Relaxed structures from a DFT study of Ni(NO) adsorbed on Ni-terminated δ-Ni2Si(100) (axes b < a < c)

They can include metastable forms and reference structures, such as a clean host or a free molecule. Learned potentials proposed many of the starting structures, and made any amorphous part.

A slab (NNi49OSi24), relaxed in rev-vdW-DF2 with the first 32 atoms held:
75
Lattice="10.2355 0 0 -0.551 10.2207 0 0 0 22.5" pbc="T T F"
Ni 0.311 1.679 6
Ni 7.85 4.234 6
Ni 5.154 6.789 6
Ni 2.457 9.344 6
Ni 4.737 0.949 6.646
Ni 2.041 3.504 6.646
Ni 9.58 6.059 6.646
Ni 6.883 8.614 6.646
Si 9.008 0.055 6.872
Si 6.311 2.61 6.872
Si 3.615 5.165 6.872
Si 0.918 7.72 6.872
Si 2.542 1.332 7.232
Si -0.155 3.887 7.232
Si 7.384 6.443 7.232
Si 4.687 8.998 7.232
Ni 8.507 2.226 7.459
Ni 5.81 4.782 7.459
Ni 3.114 7.337 7.459
Ni 0.417 9.892 7.459
Ni 6.777 0.401 8.104
Ni 4.081 2.956 8.104
Ni 1.384 5.511 8.104
Ni 8.923 8.067 8.104
Ni 0.762 2.154 8.508
Ni 8.3 4.709 8.508
Ni 5.604 7.264 8.508
Ni 2.907 9.819 8.508
Ni 9.268 0.329 9.154
Ni 6.571 2.884 9.154
Ni 3.874 5.439 9.154
Ni 1.178 7.994 9.154
Si 4.997 1.222 9.386
Si 2.3 3.777 9.356
Si 9.847 6.341 9.364
Si 7.142 8.888 9.356
Si 8.734 2.472 9.789
Si 6.043 5.022 9.789
Si 3.341 7.566 9.786
Si 0.634 10.132 9.786
Ni 2.772 1.583 9.946
Ni 0.081 4.143 9.93
Ni 7.627 6.691 9.93
Ni 4.925 9.241 9.946
Ni 7.191 0.848 10.537
Ni 4.504 3.393 10.537
Ni 1.821 5.94 10.55
Ni 9.328 8.525 10.55
Ni 2.483 9.372 10.95
Ni 0.356 1.723 11.037
Ni 7.908 4.295 11.045
Ni 5.196 6.836 11.037
Ni 4.692 0.901 11.625
Ni 2.015 3.491 11.596
Ni 9.586 6.066 11.599
Ni 6.871 8.588 11.596
Ni 8.484 2.211 12.208
Ni 5.796 4.758 12.208
Ni 3.082 7.315 12.22
Ni 0.397 9.859 12.22
Si 2.494 1.351 12.3
Si 6.243 2.538 12.267
Si -0.169 3.884 12.263
Si 3.551 5.111 12.263
Si 7.382 6.428 12.263
Si 4.708 8.951 12.3
Si 8.406 10.209 12.263
Si 0.874 7.673 12.437
Ni 6.771 0.378 12.899
Ni 4.058 2.948 12.899
Ni 1.352 5.477 12.928
Ni 8.89 8.032 12.928
Ni 2.71 9.611 13.378
N 2.579 9.473 15.031
O 2.409 9.296 16.166

A slab (NNi49OSi24), relaxed in rev-vdW-DF2 with the first 32 atoms held:
75
Lattice="10.2355 0 0 -0.551 10.2207 0 0 0 22.5" pbc="T T F"
Ni 0.311 1.679 6
Ni 7.85 4.234 6
Ni 5.154 6.789 6
Ni 2.457 9.344 6
Ni 4.737 0.949 6.646
Ni 2.041 3.504 6.646
Ni 9.58 6.059 6.646
Ni 6.883 8.614 6.646
Si 9.008 0.055 6.872
Si 6.311 2.61 6.872
Si 3.615 5.165 6.872
Si 0.918 7.72 6.872
Si 2.542 1.332 7.232
Si -0.155 3.887 7.232
Si 7.384 6.443 7.232
Si 4.687 8.998 7.232
Ni 8.507 2.226 7.459
Ni 5.81 4.782 7.459
Ni 3.114 7.337 7.459
Ni 0.417 9.892 7.459
Ni 6.777 0.401 8.104
Ni 4.081 2.956 8.104
Ni 1.384 5.511 8.104
Ni 8.923 8.067 8.104
Ni 0.762 2.154 8.508
Ni 8.3 4.709 8.508
Ni 5.604 7.264 8.508
Ni 2.907 9.819 8.508
Ni 9.268 0.329 9.154
Ni 6.571 2.884 9.154
Ni 3.874 5.439 9.154
Ni 1.178 7.994 9.154
Si 5.004 1.23 9.363
Si 2.3 3.778 9.356
Si 9.839 6.333 9.386
Si 7.142 8.888 9.356
Si 8.735 2.456 9.786
Si 6.027 5.022 9.786
Si 3.341 7.582 9.789
Si 0.65 10.132 9.789
Ni 2.784 1.581 9.93
Ni 0.083 4.13 9.946
Ni 7.614 6.693 9.946
Ni 4.923 9.253 9.93
Ni 7.214 0.83 10.55
Ni 4.486 3.415 10.55
Ni 1.797 5.958 10.538
Ni 9.347 8.503 10.538
Ni 7.876 4.261 10.949
Ni 0.353 1.725 11.037
Ni 5.197 6.834 11.037
Ni 2.515 9.405 11.045
Ni 4.744 0.955 11.598
Ni 2.029 3.477 11.596
Ni 9.534 6.011 11.626
Ni 6.857 8.601 11.596
Ni 8.476 2.204 12.219
Ni 5.79 4.75 12.219
Ni 3.091 7.321 12.208
Ni 0.403 9.868 12.208
Si 8.945 0 12.263
Si 2.539 1.318 12.263
Si -0.134 3.841 12.3
Si 3.563 5.099 12.263
Si 7.337 6.461 12.3
Si 0.85 7.648 12.268
Si 4.673 8.994 12.263
Si 6.267 2.563 12.433
Ni 6.745 0.366 12.927
Ni 4.048 2.922 12.927
Ni 1.377 5.488 12.899
Ni 8.9 8.059 12.899
Ni 8.1 4.497 13.377
N 7.955 4.344 15.027
O 7.766 4.144 16.155

A slab (NNi49OSi24), relaxed in rev-vdW-DF2 with the first 32 atoms held:
75
Lattice="10.2355 0 0 -0.551 10.2207 0 0 0 22.5" pbc="T T F"
Ni 0.311 1.679 6
Ni 7.85 4.234 6
Ni 5.154 6.789 6
Ni 2.457 9.344 6
Ni 4.737 0.949 6.646
Ni 2.041 3.504 6.646
Ni 9.58 6.059 6.646
Ni 6.883 8.614 6.646
Si 9.008 0.055 6.872
Si 6.311 2.61 6.872
Si 3.615 5.165 6.872
Si 0.918 7.72 6.872
Si 2.542 1.332 7.232
Si -0.155 3.887 7.232
Si 7.384 6.443 7.232
Si 4.687 8.998 7.232
Ni 8.507 2.226 7.459
Ni 5.81 4.782 7.459
Ni 3.114 7.337 7.459
Ni 0.417 9.892 7.459
Ni 6.777 0.401 8.104
Ni 4.081 2.956 8.104
Ni 1.384 5.511 8.104
Ni 8.923 8.067 8.104
Ni 0.762 2.154 8.508
Ni 8.3 4.709 8.508
Ni 5.604 7.264 8.508
Ni 2.907 9.819 8.508
Ni 9.268 0.329 9.154
Ni 6.571 2.884 9.154
Ni 3.874 5.439 9.154
Ni 1.178 7.994 9.154
Si 4.976 1.212 9.172
Si 2.29 3.786 9.356
Si 9.843 6.334 9.361
Si 7.159 8.882 9.356
Si 8.738 2.458 9.791
Si 6.041 5.03 9.776
Si 3.331 7.576 9.8
Si 0.638 10.123 9.809
Ni 2.756 1.582 9.916
Ni 0.078 4.132 9.936
Ni 7.624 6.692 9.934
Ni 4.934 9.248 9.87
Ni 1.801 5.946 10.55
Ni 7.248 0.791 10.585
Ni 4.445 3.446 10.551
Ni 9.351 8.506 10.56
Ni 7.895 4.268 11.043
Ni 5.196 6.839 11.027
Ni 0.334 1.71 11.061
Ni 2.503 9.395 11.071
Ni 4.767 1.012 11.332
Ni 2.04 3.468 11.607
Ni 9.555 6.032 11.59
Ni 6.869 8.637 11.61
Si 6.313 2.629 11.91
Si 4.689 8.893 12.128
Si 2.493 1.326 12.241
Ni 5.78 4.8 12.22
Ni 3.063 7.29 12.248
Ni 8.483 2.181 12.279
Si -0.168 3.857 12.264
Si 3.533 5.076 12.332
Si 7.37 6.449 12.263
Si 0.834 7.631 12.324
Ni 0.388 9.847 12.273
Si 8.36 10.199 12.374
Ni 1.333 5.459 12.924
Ni 8.883 8.021 12.937
Ni 6.521 0.486 13.029
Ni 4.146 2.905 12.955
Ni 4.026 0.043 13.426
N 5.284 1.037 14.314
O 4.96 2.213 14.634

A slab (NNi49OSi24), relaxed in rev-vdW-DF2 with the first 32 atoms held:
75
Lattice="10.2355 0 0 -0.551 10.2207 0 0 0 22.5" pbc="T T F"
Ni 0.311 1.679 6
Ni 7.85 4.234 6
Ni 5.154 6.789 6
Ni 2.457 9.344 6
Ni 4.737 0.949 6.646
Ni 2.041 3.504 6.646
Ni 9.58 6.059 6.646
Ni 6.883 8.614 6.646
Si 9.008 0.055 6.872
Si 6.311 2.61 6.872
Si 3.615 5.165 6.872
Si 0.918 7.72 6.872
Si 2.542 1.332 7.232
Si -0.155 3.887 7.232
Si 7.384 6.443 7.232
Si 4.687 8.998 7.232
Ni 8.507 2.226 7.459
Ni 5.81 4.782 7.459
Ni 3.114 7.337 7.459
Ni 0.417 9.892 7.459
Ni 6.777 0.401 8.104
Ni 4.081 2.956 8.104
Ni 1.384 5.511 8.104
Ni 8.923 8.067 8.104
Ni 0.762 2.154 8.508
Ni 8.3 4.709 8.508
Ni 5.604 7.264 8.508
Ni 2.907 9.819 8.508
Ni 9.268 0.329 9.154
Ni 6.571 2.884 9.154
Ni 3.874 5.439 9.154
Ni 1.178 7.994 9.154
Si 2.313 3.772 9.33
Si 9.832 6.341 9.332
Si 7.138 8.891 9.346
Si 5.007 1.229 9.376
Si 8.728 2.454 9.793
Si 6.03 5.015 9.792
Si 3.336 7.572 9.798
Si 0.652 10.129 9.781
Ni 2.787 1.577 9.929
Ni 0.091 4.136 9.871
Ni 7.61 6.694 9.938
Ni 4.918 9.247 9.932
Ni 9.337 8.512 10.535
Ni 7.211 0.835 10.557
Ni 4.493 3.409 10.557
Ni 1.783 5.944 10.59
Ni 0.343 1.713 11.036
Ni 7.888 4.268 10.957
Ni 5.195 6.806 11.051
Ni 2.509 9.396 11.051
Ni 4.74 0.949 11.613
Ni 2.055 3.498 11.567
Ni 9.572 6.029 11.555
Ni 6.855 8.601 11.58
Si -0.121 3.793 12.136
Ni 3.096 7.315 12.221
Si 0.863 7.66 12.232
Ni 0.397 9.874 12.213
Si 8.939 0.011 12.255
Si 2.532 1.329 12.254
Ni 8.45 2.22 12.262
Ni 5.834 4.721 12.251
Si 3.595 5.106 12.292
Si 7.332 6.462 12.282
Si 4.676 8.985 12.264
Si 6.244 2.531 12.504
Ni 6.75 0.343 12.943
Ni 4.037 2.929 12.942
Ni 8.896 8.052 12.877
Ni 1.38 5.47 12.979
Ni 8.383 4.651 13.365
N 9.493 4.972 14.635
O 0.43 5.276 14.734

A slab (NNi49OSi24), relaxed in rev-vdW-DF2 with the first 32 atoms held:
75
Lattice="10.2355 0 0 -0.551 10.2207 0 0 0 22.5" pbc="T T F"
Ni 0.311 1.679 6
Ni 7.85 4.234 6
Ni 5.154 6.789 6
Ni 2.457 9.344 6
Ni 4.737 0.949 6.646
Ni 2.041 3.504 6.646
Ni 9.58 6.059 6.646
Ni 6.883 8.614 6.646
Si 9.008 0.055 6.872
Si 6.311 2.61 6.872
Si 3.615 5.165 6.872
Si 0.918 7.72 6.872
Si 2.542 1.332 7.232
Si -0.155 3.887 7.232
Si 7.384 6.443 7.232
Si 4.687 8.998 7.232
Ni 8.507 2.226 7.459
Ni 5.81 4.782 7.459
Ni 3.114 7.337 7.459
Ni 0.417 9.892 7.459
Ni 6.777 0.401 8.104
Ni 4.081 2.956 8.104
Ni 1.384 5.511 8.104
Ni 8.923 8.067 8.104
Ni 0.762 2.154 8.508
Ni 8.3 4.709 8.508
Ni 5.604 7.264 8.508
Ni 2.907 9.819 8.508
Ni 9.268 0.329 9.154
Ni 6.571 2.884 9.154
Ni 3.874 5.439 9.154
Ni 1.178 7.994 9.154
Si 2.303 3.779 9.334
Si 9.842 6.336 9.337
Si 5.005 1.222 9.364
Si 7.14 8.896 9.38
Si 6.067 5.031 9.691
Si 8.717 2.488 9.809
Si 3.347 7.582 9.787
Si 0.657 10.137 9.791
Ni 2.798 1.594 9.925
Ni 0.074 4.136 9.925
Ni 7.631 6.696 9.929
Ni 4.915 9.244 9.976
Ni 7.204 0.826 10.542
Ni 1.798 5.983 10.542
Ni 9.337 8.512 10.535
Ni 4.602 3.474 10.62
Ni 0.325 1.704 11.04
Ni 5.191 6.698 10.95
Ni 2.522 9.383 11.058
Ni 7.698 4.303 11.152
Ni 1.99 3.45 11.549
Ni 4.734 0.969 11.604
Ni 9.585 6.016 11.568
Ni 6.831 8.585 11.618
Si 3.523 5.063 12.12
Ni 8.458 2.212 12.208
Si 7.45 6.428 12.231
Ni 3.146 7.288 12.237
Ni 0.402 9.85 12.2
Si 2.522 1.307 12.251
Si -0.192 3.859 12.259
Si 0.893 7.632 12.278
Si 4.636 9.045 12.347
Si 8.399 10.216 12.261
Si 6.222 2.619 12.354
Ni 5.726 4.83 12.812
Ni 6.757 0.408 12.92
Ni 3.988 2.93 12.943
Ni 1.363 5.434 12.892
Ni 8.925 8.043 12.9
Ni 5.571 7.167 13.356
N 5.39 5.708 14.403
O 5.02 5.437 15.503
